Relaxed structures from a DFT study of these cases:
- (cyclopentadienyl)tris(dimethylamido)hafnium adsorbed on a full inhibitor layer of pyrrole (bound by pyrrole + OH* → C4H4N* + H2O; 3.3 per nm²) on amorphous HfO2 with 6.7 OH per nm²
- the reaction [C4H4N]* + HfCp(NMe2)3 → NMe2* + [C4H4N]Hf(C5H5)(NMe2)2 (HfCp(NMe2)3 = (cyclopentadienyl)tris(dimethylamido)hafnium) at a full inhibitor layer of pyrrole (bound by pyrrole + OH* → C4H4N* + H2O; 3.3 per nm²) on amorphous HfO2 with 6.7 OH per nm²
- the reaction O-H* + HfCp(NMe2)3 → O-Hf(C5H5)(NMe2)2* + HNMe2 (HfCp(NMe2)3 = (cyclopentadienyl)tris(dimethylamido)hafnium) at a full inhibitor layer of pyrrole (bound by pyrrole + OH* → C4H4N* + H2O; 3.3 per nm²) on amorphous HfO2 with 6.7 OH per nm²
- (cyclopentadienyl)tris(dimethylamido)hafnium adsorbed on a full inhibitor layer of pyrrole (bound by pyrrole + OH* → C4H4N* + H2O; 3.3 per nm²), less one molecule per cell, on amorphous HfO2 with 6.7 OH per nm²
- the reaction [C4H4N]* + HfCp(NMe2)3 → NMe2* + [C4H4N]Hf(C5H5)(NMe2)2 (HfCp(NMe2)3 = (cyclopentadienyl)tris(dimethylamido)hafnium) at a full inhibitor layer of pyrrole (bound by pyrrole + OH* → C4H4N* + H2O; 3.3 per nm²), less one molecule per cell, on amorphous HfO2 with 6.7 OH per nm²
- the reaction O-H* + HfCp(NMe2)3 → O-Hf(C5H5)(NMe2)2* + HNMe2 (HfCp(NMe2)3 = (cyclopentadienyl)tris(dimethylamido)hafnium) at a full inhibitor layer of pyrrole (bound by pyrrole + OH* → C4H4N* + H2O; 3.3 per nm²), less one molecule per cell, on amorphous HfO2 with 6.7 OH per nm²

They can include metastable forms and reference structures, such as a clean host or a free molecule. Learned potentials proposed many of the starting structures, and made any amorphous part.

A slab (C14H28Hf28N4O59), relaxed in r2SCAN+rVV10 with the first 49 atoms held:
133
Lattice="11.0452 0 0 -0.3012 10.8186 0 0 0 32.5" pbc="T T F"
H 3.936 6.808 6
O 4.147 7.473 6.655
H 0.503 1.544 7.021
H 2.618 3.776 7.005
O 1.034 0.885 7.479
O 1.971 3.436 7.627
H 6.892 8.544 7.691
O 1.544 9.102 7.869
O 9.528 8.735 8.066
Hf 3.057 7.979 8.209
H 4.377 10.627 8.22
O 2.018 6.307 8.3
O 4.565 9.685 8.312
O 6.901 8.257 8.61
Hf -0.088 9.996 8.559
O 10.165 4.413 8.75
Hf 2.333 1.742 8.914
O 4.261 1.958 8.916
Hf 1.026 4.792 8.981
H 6.879 6.044 8.958
O 9.872 0.572 9.287
O 6.962 5.309 9.578
O 7.571 2.533 9.751
Hf 8.725 8.243 9.782
O 1.72 0.124 9.932
Hf 5.617 9.168 10.042
O 1.548 3.061 10.13
Hf 8.717 4.309 10.109
O 3.958 7.954 10.117
Hf 5.618 2.347 10.356
O 9.403 6.454 10.389
O 10.53 9.066 10.431
O 5.564 0.263 10.567
Hf 8.797 1.012 10.78
O 7.66 9.826 10.836
O 0.983 5.385 10.872
O 5.046 4.194 10.951
O 6.887 7.56 10.973
O 9.74 2.813 11.216
Hf 6.206 5.764 11.69
O 1.466 8.172 11.661
Hf 0.733 10.249 11.7
Hf -0.152 6.857 11.828
Hf 0.517 3.438 11.92
O 7.726 4.499 11.956
O 4.279 2.079 12.061
O 6.846 1.814 12.203
Hf 3.387 7.977 12.179
O 5.192 9.052 12.168
O 10.001 0.19 12.24
O 1.031 1.507 12.354
O 4.184 6.149 12.375
O 10.27 5.039 12.593
O 2.832 10.194 12.595
Hf 5.112 0.295 12.685
Hf 4.026 3.968 12.774
O 9.389 8.122 12.791
Hf 7.357 8.698 12.756
O 2.042 4.141 13.171
O 6.789 6.859 13.412
Hf 7.414 3.178 13.577
O 5.781 4.335 13.593
O 6.636 10.434 13.558
O 0.459 9.911 13.716
O 0.383 6.853 13.901
Hf 10.802 1.081 13.981
O -0.035 3.163 14.207
O 8.862 1.781 14.258
O 2.985 8.092 14.252
O 3.799 2.838 14.54
Hf 10.248 5.144 14.58
O 4.414 0.214 14.699
Hf 10.128 8.593 14.736
O 8.259 4.73 14.821
Hf 2.231 10.093 14.774
O 7.881 8.689 14.923
H 4.901 6.731 15.038
O 1.57 1.236 15.081
O 6.549 1.894 15.139
Hf 1.891 3.377 15.102
Hf 7.94 0.213 15.157
Hf 7.468 6.614 15.318
O 9.618 10.521 15.312
O 3.179 5.228 15.414
Hf 1.86 6.848 15.407
O 9.51 6.825 15.599
O 5.44 6.57 15.827
O 0.885 8.611 15.839
Hf 4.73 1.853 15.925
O 0.746 5.014 15.863
O 3.056 3.011 16.927
O 5.515 3.637 16.93
H 6.463 3.82 16.884
N 2.704 10.425 16.962
Hf 4.193 5.245 17.149
O 3.007 7.095 17.134
N 7.458 0.063 17.242
H 4.841 10.433 17.236
C 4.196 0.05 17.55
N 7.335 6.049 17.477
H 7.232 8.761 17.527
H 9.063 4.821 17.607
H 0.687 10.507 17.585
H 2.971 7.866 17.708
H 7.45 2.14 17.796
H 2.706 2.655 17.756
C 1.718 10.706 17.841
C 7.174 9.729 17.998
C 7.415 1.116 18.137
C 8.168 5.176 18.099
H 5.65 7.152 18.233
C 6.28 6.276 18.36
C 3.915 0.556 18.828
C 2.528 0.479 18.998
N 3.264 5.061 18.978
H 1.732 6.503 19.002
C 7.127 10.039 19.339
C 7.398 0.634 19.428
H 4.575 3.442 19.37
C 7.695 4.848 19.366
H 4.656 0.904 19.531
C 6.51 5.574 19.543
C 2.157 5.724 19.631
C 3.711 3.953 19.805
H 1.954 0.791 19.857
H 1.351 5.012 19.864
H 2.914 3.206 19.95
H 8.16 4.168 20.063
H 7.124 9.33 20.153
H 7.372 1.23 20.328
H 5.884 5.601 20.42
H 2.463 6.178 20.587
H 4.007 4.292 20.81

A molecule (C13H21HfN3), relaxed in r2SCAN+rVV10:
38
C13H21HfN3
C 1.865 -2.818 -2.184
C 2.942 -2.061 -1.655
C 2.389 -0.97 -1.026
N 1.011 -1.006 -1.142
C 0.71 -2.149 -1.855
H 1.931 -3.742 -2.738
H 3.994 -2.287 -1.73
H 2.87 -0.162 -0.496
H -0.316 -2.412 -2.068
Hf -0.336 0.271 -0.106
C -1.108 1.561 -2.092
C -1.721 0.29 -2.227
C -2.648 0.139 -1.177
C -2.605 1.312 -0.382
C -1.662 2.198 -0.957
H -0.348 1.965 -2.744
H -1.493 -0.436 -2.991
H -3.26 -0.73 -0.992
H -3.188 1.503 0.506
H -1.4 3.176 -0.584
C -2.366 -1.239 1.94
N -1.093 -0.856 1.38
C 0 -1.595 2.006
H -3.179 -0.683 1.475
H -2.56 -2.312 1.8
H -2.398 -1.044 3.021
H -0.108 -2.677 1.853
H 0.97 -1.307 1.584
H 0.043 -1.403 3.087
C 1.693 2.489 0.041
N 0.94 1.535 0.832
C 1.135 1.754 2.249
H 2.771 2.409 0.242
H 1.556 2.311 -1.029
H 1.395 3.527 0.254
H 0.544 1.048 2.832
H 0.838 2.771 2.545
H 2.191 1.631 2.529

A slab (C23H46Hf29N6O60), relaxed in r2SCAN+rVV10 with the first 49 atoms held:
164
Lattice="11.0452 0 0 -0.3012 10.8186 0 0 0 32.5" pbc="T T F"
H 3.936 6.808 6
O 4.147 7.473 6.655
H 0.503 1.544 7.021
H 2.618 3.776 7.005
O 1.034 0.885 7.479
O 1.971 3.436 7.627
H 6.892 8.544 7.691
O 1.544 9.102 7.869
O 9.528 8.735 8.066
Hf 3.057 7.979 8.209
H 4.377 10.627 8.22
O 2.018 6.307 8.3
O 4.565 9.685 8.312
O 6.901 8.257 8.61
Hf -0.088 9.996 8.559
O 10.165 4.413 8.75
Hf 2.333 1.742 8.914
O 4.261 1.958 8.916
Hf 1.026 4.792 8.981
H 6.879 6.044 8.958
O 9.872 0.572 9.287
O 6.962 5.309 9.578
O 7.571 2.533 9.751
Hf 8.725 8.243 9.782
O 1.72 0.124 9.932
Hf 5.617 9.168 10.042
O 1.548 3.061 10.13
Hf 8.717 4.309 10.109
O 3.958 7.954 10.117
Hf 5.618 2.347 10.356
O 9.403 6.454 10.389
O 10.53 9.066 10.431
O 5.564 0.263 10.567
Hf 8.797 1.012 10.78
O 7.66 9.826 10.836
O 0.983 5.385 10.872
O 5.046 4.194 10.951
O 6.887 7.56 10.973
O 9.74 2.813 11.216
Hf 6.206 5.764 11.69
O 1.466 8.172 11.661
Hf 0.733 10.249 11.7
Hf -0.152 6.857 11.828
Hf 0.517 3.438 11.92
O 7.726 4.499 11.956
O 4.279 2.079 12.061
O 6.846 1.814 12.203
Hf 3.387 7.977 12.179
O 5.192 9.052 12.168
O 9.98 0.181 12.249
O 1.014 1.501 12.348
O 4.185 6.151 12.368
O 10.275 5.034 12.6
O 2.822 10.184 12.591
Hf 5.102 0.297 12.686
Hf 7.373 8.725 12.735
Hf 4.02 3.976 12.783
O 9.4 8.122 12.782
O 2.039 4.143 13.179
O 6.836 6.861 13.377
Hf 7.398 3.176 13.593
O 5.774 4.358 13.624
O 6.626 10.442 13.56
O 0.449 9.891 13.71
O 0.393 6.842 13.907
Hf 10.785 1.076 13.981
O -0.029 3.151 14.239
O 8.846 1.784 14.27
O 3.03 8.078 14.271
O 3.78 2.823 14.532
Hf 10.255 5.129 14.583
O 4.396 0.204 14.687
Hf 10.135 8.599 14.728
O 8.27 4.731 14.786
Hf 2.217 10.091 14.778
O 7.901 8.717 14.89
H 4.774 7.538 15.005
O 1.556 1.188 15.052
Hf 1.904 3.344 15.14
Hf 7.926 0.211 15.166
O 6.525 1.895 15.179
Hf 7.468 6.649 15.255
O 9.616 10.526 15.32
O 3.295 5.242 15.437
Hf 1.881 6.812 15.409
O 9.478 6.83 15.574
O 5.386 7.182 15.674
O 0.795 5.021 15.846
O 0.892 8.573 15.838
Hf 4.666 1.836 15.946
H 6.308 3.742 16.781
O 2.889 2.739 16.925
O 5.348 3.676 16.852
Hf 4.614 5.669 16.884
N 2.717 10.384 16.954
O 6.767 5.893 17.05
H 4.859 10.366 17.123
O 2.948 7.004 17.212
N 7.454 0.013 17.255
C 3.934 10.772 17.517
H 2.488 2.213 17.632
H 7.037 8.717 17.58
H 0.727 10.455 17.668
H 7.611 2.094 17.757
H 7.264 5.582 17.827
H -0.171 6.188 17.862
H 2.791 7.632 17.925
C 1.771 10.629 17.89
C 7.126 9.694 18.032
C 7.533 1.082 18.13
H 10.035 3.671 18.147
C 9.995 5.883 18.406
C 9.547 4.551 18.543
C 4.022 0.399 18.828
N 4.614 5.611 19.039
C 2.641 0.329 19.055
C 9.102 6.729 19.109
H 9.174 7.804 19.188
H 0.527 7.901 19.233
C 7.553 0.625 19.431
C 8.383 4.566 19.354
H 4.453 7.723 19.417
C 7.175 10.029 19.367
H 4.795 0.705 19.516
H 4.954 3.547 19.465
H 0.023 1.94 19.673
H 2.126 3.34 19.676
H 7.802 3.715 19.679
C 8.104 5.92 19.699
C 4.603 6.737 19.836
C 4.904 4.548 19.866
H 2.115 0.611 19.953
C 0.943 7.959 20.239
H 2.041 7.97 20.156
H 7.141 9.34 20.197
H 7.605 1.231 20.323
H 7.266 6.249 20.299
C 10.872 2.349 20.68
C 1.836 3.656 20.691
H 0.653 8.933 20.665
H 9.786 2.368 20.815
N 0.401 3.66 20.864
H 2.251 4.651 20.851
Hf 10.25 5.301 20.871
C 4.871 6.392 21.145
N 0.502 6.86 21.067
C 5.059 4.986 21.164
H 0.227 1.626 21.408
H 2.327 2.966 21.394
H 5.267 4.37 22.025
H 4.93 7.071 21.982
H 2.231 6.859 22.287
C 1.14 6.94 22.377
H 8.488 7.099 22.418
N 9.296 5.171 22.672
H 0.912 7.894 22.876
H 0.794 6.133 23.029
C 8.444 6.255 23.114
H 7.389 5.948 23.194
H 9.942 3.271 23.274
C 9.286 4.074 23.613
H 8.275 3.659 23.749
H 8.755 6.631 24.101
H 9.635 4.395 24.607

A slab (C23H46Hf29N6O60), relaxed in r2SCAN+rVV10 with the first 49 atoms held:
164
Lattice="11.0452 0 0 -0.3012 10.8186 0 0 0 32.5" pbc="T T F"
H 3.936 6.808 6
O 4.147 7.473 6.655
H 0.503 1.544 7.021
H 2.618 3.776 7.005
O 1.034 0.885 7.479
O 1.971 3.436 7.627
H 6.892 8.544 7.691
O 1.544 9.102 7.869
O 9.528 8.735 8.066
Hf 3.057 7.979 8.209
H 4.377 10.627 8.22
O 2.018 6.307 8.3
O 4.565 9.685 8.312
O 6.901 8.257 8.61
Hf -0.088 9.996 8.559
O 10.165 4.413 8.75
Hf 2.333 1.742 8.914
O 4.261 1.958 8.916
Hf 1.026 4.792 8.981
H 6.879 6.044 8.958
O 9.872 0.572 9.287
O 6.962 5.309 9.578
O 7.571 2.533 9.751
Hf 8.725 8.243 9.782
O 1.72 0.124 9.932
Hf 5.617 9.168 10.042
O 1.548 3.061 10.13
Hf 8.717 4.309 10.109
O 3.958 7.954 10.117
Hf 5.618 2.347 10.356
O 9.403 6.454 10.389
O 10.53 9.066 10.431
O 5.564 0.263 10.567
Hf 8.797 1.012 10.78
O 7.66 9.826 10.836
O 0.983 5.385 10.872
O 5.046 4.194 10.951
O 6.887 7.56 10.973
O 9.74 2.813 11.216
Hf 6.206 5.764 11.69
O 1.466 8.172 11.661
Hf 0.733 10.249 11.7
Hf -0.152 6.857 11.828
Hf 0.517 3.438 11.92
O 7.726 4.499 11.956
O 4.279 2.079 12.061
O 6.846 1.814 12.203
Hf 3.387 7.977 12.179
O 5.192 9.052 12.168
O 9.982 0.184 12.248
O 1.016 1.503 12.351
O 4.185 6.15 12.368
O 10.276 5.033 12.604
O 2.82 10.182 12.586
Hf 5.106 0.298 12.682
Hf 7.374 8.725 12.736
Hf 4.018 3.975 12.782
O 9.4 8.121 12.783
O 2.038 4.143 13.185
O 6.838 6.861 13.377
Hf 7.4 3.178 13.593
O 5.773 4.356 13.623
O 6.626 10.442 13.564
O 0.447 9.892 13.708
O 0.389 6.844 13.91
Hf 10.788 1.077 13.982
O -0.026 3.153 14.249
O 8.849 1.785 14.267
O 3.028 8.076 14.267
O 3.781 2.831 14.534
Hf 10.255 5.13 14.588
O 4.393 0.219 14.667
Hf 10.136 8.599 14.731
O 8.27 4.733 14.79
Hf 2.218 10.096 14.77
O 7.902 8.717 14.892
H 4.771 7.55 15.001
O 1.558 1.185 15.058
Hf 1.906 3.348 15.149
Hf 7.932 0.211 15.168
O 6.534 1.898 15.186
Hf 7.468 6.654 15.256
O 9.619 10.527 15.316
Hf 1.875 6.819 15.413
O 3.283 5.235 15.455
O 9.48 6.831 15.587
O 5.385 7.191 15.667
O 0.892 8.583 15.836
Hf 4.675 1.839 15.94
O 0.789 5.025 15.86
H 6.305 3.734 16.826
O 2.903 2.706 16.926
O 5.342 3.678 16.871
Hf 4.612 5.682 16.882
N 2.783 10.348 16.934
H 4.928 10.313 16.967
O 6.756 5.916 17.054
O 2.958 7.041 17.193
N 7.503 0.02 17.267
C 4.034 10.699 17.441
H 7.784 2.111 17.637
H 2.482 2.172 17.615
H 7.081 8.744 17.701
H 7.243 5.536 17.806
H 0.84 10.392 17.773
H 2.845 7.706 17.88
C 1.897 10.55 17.939
H 9.725 3.536 18.031
H 10.707 6.032 18.01
C 7.752 1.121 18.068
C 7.263 9.736 18.089
C 9.285 4.398 18.513
C 9.809 5.71 18.516
C 4.21 0.26 18.783
H 0.809 2.504 18.775
H 1.165 4.243 18.906
N 4.556 5.66 19.029
C 2.845 0.183 19.091
C 8.11 4.397 19.308
C 8.957 6.527 19.3
H 4.653 7.787 19.346
H 5.031 0.523 19.435
C 7.964 0.719 19.371
C 7.531 10.126 19.384
C 1.15 3.302 19.465
H 4.571 3.583 19.521
H 7.471 3.55 19.512
H 9.094 7.582 19.483
H 2.191 3.08 19.738
C 7.909 5.72 19.799
C 4.642 6.802 19.798
C 4.611 4.594 19.899
H 2.372 0.425 20.03
H 8.189 1.358 20.212
H 7.607 9.475 20.242
H 7.085 6.037 20.422
N 0.304 3.378 20.63
H 1.715 7.509 20.655
H 0.035 1.283 20.771
Hf 10.035 4.91 20.909
H 2.004 5.781 20.941
C 4.745 6.466 21.131
C 4.713 5.05 21.196
C 0.352 2.143 21.385
C 1.53 6.674 21.351
H 10.615 8.504 21.412
N 0.12 6.459 21.572
H 1.372 1.933 21.742
H 7.226 3.527 21.731
H 4.823 7.156 21.957
H 4.751 4.439 22.084
C 10.511 7.64 22.09
H 9.44 7.463 22.243
H 10.739 2.198 22.253
H 2.054 6.921 22.286
N 8.985 4.337 22.557
C 7.712 3.663 22.695
H -0.112 7.936 23.061
H 7.834 2.673 23.162
H 7.024 4.237 23.334
H 10.517 5.102 23.787
C 9.563 4.581 23.871
H 9.737 3.637 24.41
H 8.89 5.189 24.495

A slab (C12H23Hf28N3O60), relaxed in r2SCAN+rVV10 with the first 49 atoms held:
126
Lattice="11.0452 0 0 -0.3012 10.8186 0 0 0 30" pbc="T T F"
H 3.936 6.808 6
O 4.147 7.473 6.655
H 0.503 1.544 7.021
H 2.618 3.776 7.005
O 1.034 0.885 7.479
O 1.971 3.436 7.627
H 6.892 8.544 7.691
O 1.544 9.102 7.87
O 9.528 8.735 8.066
Hf 3.057 7.979 8.209
H 4.377 10.627 8.22
O 2.018 6.307 8.3
O 4.565 9.685 8.312
O 6.901 8.257 8.61
Hf -0.088 9.996 8.559
O 10.165 4.413 8.75
Hf 2.333 1.742 8.914
O 4.261 1.958 8.916
Hf 1.026 4.792 8.981
H 6.879 6.044 8.958
O 9.872 0.572 9.287
O 6.962 5.309 9.578
O 7.571 2.533 9.751
Hf 8.725 8.243 9.782
O 1.72 0.124 9.932
Hf 5.617 9.168 10.042
O 1.548 3.061 10.13
Hf 8.717 4.309 10.109
O 3.958 7.954 10.117
Hf 5.618 2.347 10.356
O 9.403 6.454 10.389
O 10.53 9.066 10.431
O 5.564 0.263 10.567
Hf 8.797 1.012 10.78
O 7.66 9.826 10.836
O 0.983 5.385 10.872
O 5.046 4.194 10.951
O 6.887 7.56 10.973
O 9.74 2.813 11.216
Hf 6.206 5.764 11.69
O 1.466 8.172 11.661
Hf 0.733 10.249 11.7
Hf -0.152 6.857 11.828
Hf 0.517 3.438 11.92
O 7.726 4.499 11.956
O 4.279 2.079 12.061
O 6.846 1.814 12.203
Hf 3.387 7.977 12.179
O 5.192 9.052 12.168
O 9.979 0.182 12.249
O 1.013 1.501 12.346
O 4.189 6.153 12.368
O 10.272 5.036 12.599
O 2.823 10.186 12.591
Hf 5.1 0.297 12.688
Hf 7.376 8.723 12.733
Hf 4.02 3.976 12.783
O 9.401 8.122 12.785
O 2.039 4.145 13.176
O 6.847 6.857 13.38
Hf 7.398 3.174 13.589
O 5.775 4.361 13.62
O 6.627 10.439 13.556
O 0.447 9.895 13.71
O 0.383 6.847 13.911
Hf 10.786 1.078 13.98
O -0.03 3.156 14.232
O 8.848 1.79 14.27
O 3.026 8.077 14.269
O 3.778 2.82 14.526
Hf 10.255 5.131 14.582
O 4.399 0.197 14.695
Hf 10.137 8.599 14.734
O 8.268 4.731 14.807
Hf 2.214 10.089 14.783
O 7.904 8.711 14.892
O 1.556 1.197 15.048
H 4.794 7.524 15.007
Hf 1.904 3.349 15.136
Hf 7.923 0.214 15.16
O 6.521 1.9 15.156
Hf 7.475 6.656 15.261
O 9.613 10.526 15.318
O 3.286 5.248 15.43
Hf 1.872 6.815 15.417
O 9.484 6.828 15.609
O 5.405 7.169 15.678
O 0.788 5.023 15.845
O 0.895 8.587 15.832
Hf 4.666 1.834 15.943
H 6.328 3.75 16.647
O 5.376 3.694 16.789
O 2.909 2.772 16.917
Hf 4.607 5.665 16.876
N 2.682 10.416 16.963
O 6.792 5.936 17.109
N 7.398 0.024 17.226
O 2.971 7.038 17.187
H 4.819 10.39 17.203
H 2.516 2.268 17.646
H 7.022 8.729 17.567
H 0.67 10.526 17.606
C 3.883 10.813 17.554
H 7.494 2.112 17.72
H 7.253 5.557 17.863
H 2.831 7.673 17.896
C 1.707 10.697 17.857
C 7.08 9.71 18.012
C 7.429 1.101 18.096
C 3.929 0.482 18.842
C 2.541 0.432 19.023
N 4.557 5.579 19.004
C 7.095 10.057 19.345
C 7.437 0.654 19.399
H 4.861 3.508 19.437
H 4.514 7.705 19.357
H 4.68 0.802 19.547
C 4.885 4.517 19.821
C 4.68 6.72 19.774
H 1.984 0.742 19.894
H 7.07 9.372 20.177
H 7.468 1.272 20.283
C 5.196 4.974 21.083
C 5.071 6.386 21.051
H 5.467 4.366 21.932
H 5.239 7.073 21.866

A slab (C12H23Hf28N3O60), relaxed in r2SCAN+rVV10 with the first 49 atoms held:
126
Lattice="11.0452 0 0 -0.3012 10.8186 0 0 0 30" pbc="T T F"
H 3.936 6.808 6
O 4.147 7.473 6.655
H 0.503 1.544 7.021
H 2.618 3.776 7.005
O 1.034 0.885 7.479
O 1.971 3.436 7.627
H 6.892 8.544 7.691
O 1.544 9.102 7.87
O 9.528 8.735 8.066
Hf 3.057 7.979 8.209
H 4.377 10.627 8.22
O 2.018 6.307 8.3
O 4.565 9.685 8.312
O 6.901 8.257 8.61
Hf -0.088 9.996 8.559
O 10.165 4.413 8.75
Hf 2.333 1.742 8.914
O 4.261 1.958 8.916
Hf 1.026 4.792 8.981
H 6.879 6.044 8.958
O 9.872 0.572 9.287
O 6.962 5.309 9.578
O 7.571 2.533 9.751
Hf 8.725 8.243 9.782
O 1.72 0.124 9.932
Hf 5.617 9.168 10.042
O 1.548 3.061 10.13
Hf 8.717 4.309 10.109
O 3.958 7.954 10.117
Hf 5.618 2.347 10.356
O 9.403 6.454 10.389
O 10.53 9.066 10.431
O 5.564 0.263 10.567
Hf 8.797 1.012 10.78
O 7.66 9.826 10.836
O 0.983 5.385 10.872
O 5.046 4.194 10.951
O 6.887 7.56 10.973
O 9.74 2.813 11.216
Hf 6.206 5.764 11.69
O 1.466 8.172 11.661
Hf 0.733 10.249 11.7
Hf -0.152 6.857 11.828
Hf 0.517 3.438 11.92
O 7.726 4.499 11.956
O 4.279 2.079 12.061
O 6.846 1.814 12.203
Hf 3.387 7.977 12.179
O 5.192 9.052 12.168
O 9.978 0.181 12.248
O 1.012 1.5 12.344
O 4.189 6.154 12.366
O 10.271 5.036 12.599
O 2.824 10.188 12.592
Hf 5.098 0.298 12.691
Hf 7.376 8.723 12.733
Hf 4.023 3.975 12.787
O 9.402 8.121 12.784
O 2.041 4.141 13.173
O 6.847 6.857 13.38
Hf 7.399 3.174 13.588
O 5.778 4.363 13.621
O 6.628 10.439 13.553
O 0.448 9.896 13.71
O 0.383 6.845 13.909
Hf 10.784 1.077 13.979
O -0.033 3.156 14.227
O 8.848 1.789 14.27
O 3.028 8.08 14.268
O 3.781 2.813 14.526
Hf 10.257 5.13 14.582
O 4.401 0.19 14.704
Hf 10.137 8.598 14.732
O 8.267 4.729 14.812
Hf 2.215 10.085 14.785
O 7.905 8.71 14.89
O 1.553 1.202 15.047
H 4.801 7.536 15.016
Hf 1.905 3.341 15.13
Hf 7.921 0.214 15.158
O 6.521 1.898 15.152
Hf 7.475 6.656 15.261
O 9.612 10.526 15.318
O 3.297 5.254 15.412
Hf 1.876 6.811 15.412
O 9.485 6.828 15.608
O 5.409 7.172 15.683
O 0.793 5.02 15.841
O 0.897 8.584 15.828
Hf 4.667 1.828 15.952
H 6.338 3.746 16.592
O 5.392 3.692 16.775
O 2.919 2.792 16.913
Hf 4.609 5.657 16.869
N 2.659 10.426 16.966
O 6.791 5.939 17.112
N 7.373 0.018 17.219
O 2.97 7.031 17.182
H 4.789 10.389 17.272
H 7.037 8.717 17.531
C 4.149 0.014 17.584
H 0.631 10.549 17.553
H 7.394 2.102 17.744
H 2.54 2.314 17.667
H 7.261 5.516 17.836
C 1.661 10.72 17.83
H 2.82 7.646 17.905
C 7.046 9.694 17.99
C 7.328 1.085 18.102
C 3.856 0.514 18.86
C 2.463 0.469 19.003
N 4.521 5.533 18.997
H 4.901 3.457 19.347
C 6.986 10.024 19.326
C 7.285 0.62 19.398
H 4.333 7.628 19.461
H 4.585 0.841 19.583
C 4.833 4.441 19.784
C 4.505 6.629 19.838
H 1.882 0.789 19.855
H 6.938 9.327 20.148
H 7.256 1.227 20.29
C 4.993 4.836 21.093
C 4.79 6.239 21.127
H 5.217 4.193 21.93
H 4.84 6.883 21.991

A slab (C23H46Hf29N6O60), relaxed in r2SCAN+rVV10 with the first 49 atoms held:
164
Lattice="11.0452 0 0 -0.3012 10.8186 0 0 0 32.5" pbc="T T F"
H 3.936 6.808 6
O 4.147 7.473 6.655
H 0.503 1.544 7.021
H 2.618 3.776 7.005
O 1.034 0.885 7.479
O 1.971 3.436 7.627
H 6.892 8.544 7.691
O 1.544 9.102 7.869
O 9.528 8.735 8.066
Hf 3.057 7.979 8.209
H 4.377 10.627 8.22
O 2.018 6.307 8.3
O 4.565 9.685 8.312
O 6.901 8.257 8.61
Hf -0.088 9.996 8.559
O 10.165 4.413 8.75
Hf 2.333 1.742 8.914
O 4.261 1.958 8.916
Hf 1.026 4.792 8.981
H 6.879 6.044 8.958
O 9.872 0.572 9.287
O 6.962 5.309 9.578
O 7.571 2.533 9.751
Hf 8.725 8.243 9.782
O 1.72 0.124 9.932
Hf 5.617 9.168 10.042
O 1.548 3.061 10.13
Hf 8.717 4.309 10.109
O 3.958 7.954 10.117
Hf 5.618 2.347 10.356
O 9.403 6.454 10.389
O 10.53 9.066 10.431
O 5.564 0.263 10.567
Hf 8.797 1.012 10.78
O 7.66 9.826 10.836
O 0.983 5.385 10.872
O 5.046 4.194 10.951
O 6.887 7.56 10.973
O 9.74 2.813 11.216
Hf 6.206 5.764 11.69
O 1.466 8.172 11.661
Hf 0.733 10.249 11.7
Hf -0.152 6.857 11.828
Hf 0.517 3.438 11.92
O 7.726 4.499 11.956
O 4.279 2.079 12.061
O 6.846 1.814 12.203
Hf 3.387 7.977 12.179
O 5.192 9.052 12.168
O 9.989 0.191 12.251
O 1.024 1.504 12.353
O 4.184 6.145 12.372
O 10.245 5.036 12.564
O 2.832 10.198 12.583
Hf 5.101 0.284 12.676
Hf 4.024 3.974 12.768
O 9.404 8.125 12.777
Hf 7.349 8.628 12.795
O 2.034 4.121 13.138
O 6.788 6.835 13.485
Hf 7.422 3.18 13.568
O 5.771 4.301 13.613
O 6.633 10.404 13.573
O 0.454 9.944 13.72
O 0.426 6.83 13.842
Hf 10.767 1.088 13.976
O -0.066 3.166 14.162
O 8.837 1.786 14.285
O 3.014 8.122 14.265
O 3.769 2.83 14.537
Hf 10.237 5.136 14.537
O 4.395 0.193 14.72
Hf 10.126 8.637 14.702
Hf 2.208 10.088 14.803
O 8.27 4.726 14.875
O 7.957 8.682 14.924
Hf 1.85 3.367 15.046
H 5.152 6.312 15.005
O 1.541 1.28 15.087
O 6.532 1.868 15.149
Hf 7.899 0.172 15.161
O 3.19 5.263 15.219
Hf 1.837 6.851 15.335
O 9.604 10.549 15.339
O 9.633 6.843 15.534
Hf 7.606 6.617 15.582
O 0.755 5.005 15.8
O 0.916 8.619 15.785
Hf 4.702 1.836 15.894
O 5.512 6.293 15.911
H 5.587 8.836 16
H 6.424 3.812 16.575
O 3.016 3.243 16.945
O 5.536 3.614 16.9
H 8.585 3.702 17.041
Hf 4.129 5.166 16.966
C 5.923 9.222 16.952
N 6.687 10.379 17.022
N 2.504 10.507 17.002
O 2.773 6.79 17.231
H 7.63 2.3 17.54
O 7.826 6.135 17.477
H 10.734 7.103 17.523
H 4.555 10.76 17.459
C 3.871 0.375 17.614
H 0.495 10.182 17.586
H 0.02 3.701 17.7
H 2.708 2.833 17.77
H 8.642 8.796 17.84
C 1.458 10.601 17.841
C 8.346 3.051 17.885
H 2.463 7.296 17.991
H 9.25 2.547 18.219
C 5.563 8.821 18.217
C 10.464 7.621 18.433
C 6.802 10.679 18.363
H 4.953 7.967 18.463
C 9.403 8.566 18.574
H 7.747 0.654 18.695
C 0.345 3.764 18.74
H 1.376 4.162 18.738
H 6.863 4.145 18.752
C 3.448 0.81 18.889
C 2.107 0.47 19.013
N 7.806 3.846 18.996
H 0.4 2.742 19.149
N 4.156 5.247 19.136
C 6.121 9.756 19.119
Hf 8.959 5.895 19.162
H 4.935 3.261 19.345
N 10.535 4.622 19.512
H 4.076 1.261 19.642
C 0.186 7.663 19.629
H 3.328 7.123 19.788
H 6.815 7.468 19.793
C 9.535 9.166 19.838
H 1.456 0.636 19.858
C 4.518 4.116 19.853
H 1.039 7.037 19.852
H 7.147 2.141 20.095
C 3.645 6.129 20.065
C 7.725 3.06 20.235
H 6.055 9.742 20.195
H 8.854 9.889 20.263
H 8.738 2.805 20.549
C 10.655 8.609 20.484
H 1.114 4.961 20.826
C 6.975 7.182 20.834
C 0.035 4.752 20.856
N 8.027 6.194 20.929
H 7.247 3.663 21.002
C 4.237 4.282 21.189
H 6.025 6.801 21.23
C 3.681 5.58 21.325
H -0.105 3.831 21.445
H 10.617 5.576 21.401
H 7.248 8.101 21.377
H -0.058 8.838 21.488
H 4.408 3.56 21.973
H 3.356 6.058 22.236
C 8.202 5.767 22.296
H 8.876 4.915 22.373
H 7.237 5.473 22.734
H 8.607 6.579 22.92
